Relaxed structures: P-4m2 CdZnTe2(100) [zincblende (110)] on F-43m InAs(110)

1 cell of CdZnTe2(100) on 1 of InAs(110), with [010] along [1-10]; the film is strained by −2.8% and −4.6% in the plane and +3.7% along its normal. The learned potential PET-MAD placed the film on the substrate, for up to three pairs of terminations. DFT then relaxed up to 6 Å on each side of the interface, with the rest of the substrate held and the rest of the film rigid, and the same atoms of each slab alone.

The interface (11 As, 5 Cd, 11 In, 10 Te and 5 Zn atoms), relaxed in r2SCAN+rVV10:
42
Lattice="4.3047 0 0 0 6.0877 0 0 0 60.48" pbc="T T F"
As 2.158 1.722 7.894
In 0.003 0.433 8.626
In 2.162 3.034 10.205
As 0.009 4.554 10.328
As 2.156 1.553 12.421
In 0.003 0.021 12.48
In 2.152 3.044 14.597
As 0 4.566 14.597
In 0 0 16.749
As 2.152 1.522 16.749
In 2.152 3.044 18.902
As 0 4.566 18.902
In 0 0 21.054
As 2.152 1.522 21.054
In 2.152 3.044 23.206
As 0 4.566 23.206
In 0.004 0.018 25.334
As 2.156 1.535 25.37
In 2.159 3.047 27.542
As 0.007 4.562 27.462
In 0.01 0.093 29.514
As 2.163 1.565 29.72
Zn 2.167 2.932 31.72
Te 0.015 4.455 31.763
Te 2.177 1.704 34.073
Cd 0.025 6.05 34.055
Zn 2.181 3.018 36.367
Te 0.029 4.489 36.355
Te 2.184 1.699 38.657
Cd 0.032 6.051 38.656
Zn 2.187 3.021 40.954
Te 0.034 4.485 40.954
Cd 0.032 6.051 43.25
Te 2.184 1.699 43.251
Zn 2.187 3.021 45.548
Te 0.034 4.485 45.547
Te 2.184 1.699 47.845
Cd 0.032 6.051 47.843
Te 0.026 4.447 50.1
Zn 2.179 2.95 50.206
Cd 0.019 0.43 51.873
Te 2.172 1.93 52.615

The strained slab of P-4m2 CdZnTe2(100) [zincblende (110)] alone (5 Cd, 10 Te and 5 Zn atoms), relaxed in r2SCAN+rVV10:
20
Lattice="4.3047 0 0 0 6.0877 0 0 0 34.56" pbc="T T F"
Te 0.033 4.582 6.702
Zn 2.183 3.466 7.589
Cd 0.04 5.993 9.12
Te 2.191 1.666 9.428
Te 0.039 4.534 11.553
Zn 2.193 3.061 11.668
Te 2.195 1.698 13.9
Cd 0.042 6.05 13.898
Zn 2.197 3.02 16.197
Te 0.044 4.484 16.196
Te 2.195 1.698 18.494
Cd 0.042 6.05 18.492
Zn 2.197 3.02 20.79
Te 0.044 4.484 20.79
Te 2.195 1.698 23.088
Cd 0.042 6.05 23.086
Te 0.036 4.446 25.343
Zn 2.19 2.949 25.449
Cd 0.029 0.429 27.116
Te 2.183 1.929 27.858

The interface (11 As, 5 Cd, 11 In, 10 Te and 5 Zn atoms), relaxed in r2SCAN+rVV10:
42
Lattice="4.3047 0 0 0 6.0877 0 0 0 60.48" pbc="T T F"
As 2.158 1.722 7.749
In 0.003 0.433 8.481
In 2.162 3.034 10.06
As 0.009 4.554 10.183
In 0.003 0.021 12.335
As 2.156 1.553 12.276
In 2.152 3.044 14.452
As 0 4.566 14.452
In 0 0 16.604
As 2.152 1.522 16.604
In 2.152 3.044 18.757
As 0 4.566 18.757
In 0 0 20.909
As 2.152 1.522 20.909
In 2.152 3.044 23.061
As 0 4.566 23.061
In 4.304 0.004 25.209
As 2.152 1.521 25.202
In 2.152 3.048 27.346
As 4.304 4.56 27.358
In 0 0.087 29.43
As 2.152 1.558 29.492
Cd 2.157 2.979 31.647
Te 0.004 4.744 31.893
Zn 0.009 0.064 34.145
Te 2.161 1.528 34.053
Cd 2.166 3.072 36.362
Te 0.014 4.811 36.408
Zn 0.017 0.066 38.68
Te 2.169 1.53 38.68
Cd 2.168 3.097 40.976
Te 0.015 4.832 40.978
Zn 0.017 0.066 43.274
Te 2.169 1.53 43.274
Cd 2.168 3.097 45.57
Te 0.015 4.832 45.571
Zn 0.017 0.066 47.868
Te 2.169 1.53 47.867
Te 0.015 4.744 50.071
Cd 2.169 2.965 50.305
Zn 0.007 0.47 51.896
Te 2.161 1.6 52.755

The strained slab of P-4m2 CdZnTe2(100) [zincblende (110)] alone (5 Cd, 10 Te and 5 Zn atoms), relaxed in r2SCAN+rVV10:
20
Lattice="4.3047 0 0 0 6.0877 0 0 0 34.56" pbc="T T F"
Te 0.008 5.102 6.705
Cd 2.16 3.61 7.467
Zn 0.016 0.05 9.105
Te 2.168 1.541 9.245
Cd 2.175 3.126 11.527
Te 0.021 4.865 11.459
Zn 0.023 0.066 13.779
Te 2.175 1.531 13.779
Cd 2.174 3.097 16.075
Te 0.021 4.832 16.077
Zn 0.023 0.066 18.373
Te 2.175 1.531 18.373
Cd 2.174 3.097 20.669
Te 0.021 4.832 20.67
Zn 0.023 0.066 22.967
Te 2.175 1.531 22.966
Te 0.021 4.744 25.17
Cd 2.175 2.966 25.404
Zn 0.013 0.47 26.995
Te 2.167 1.6 27.854
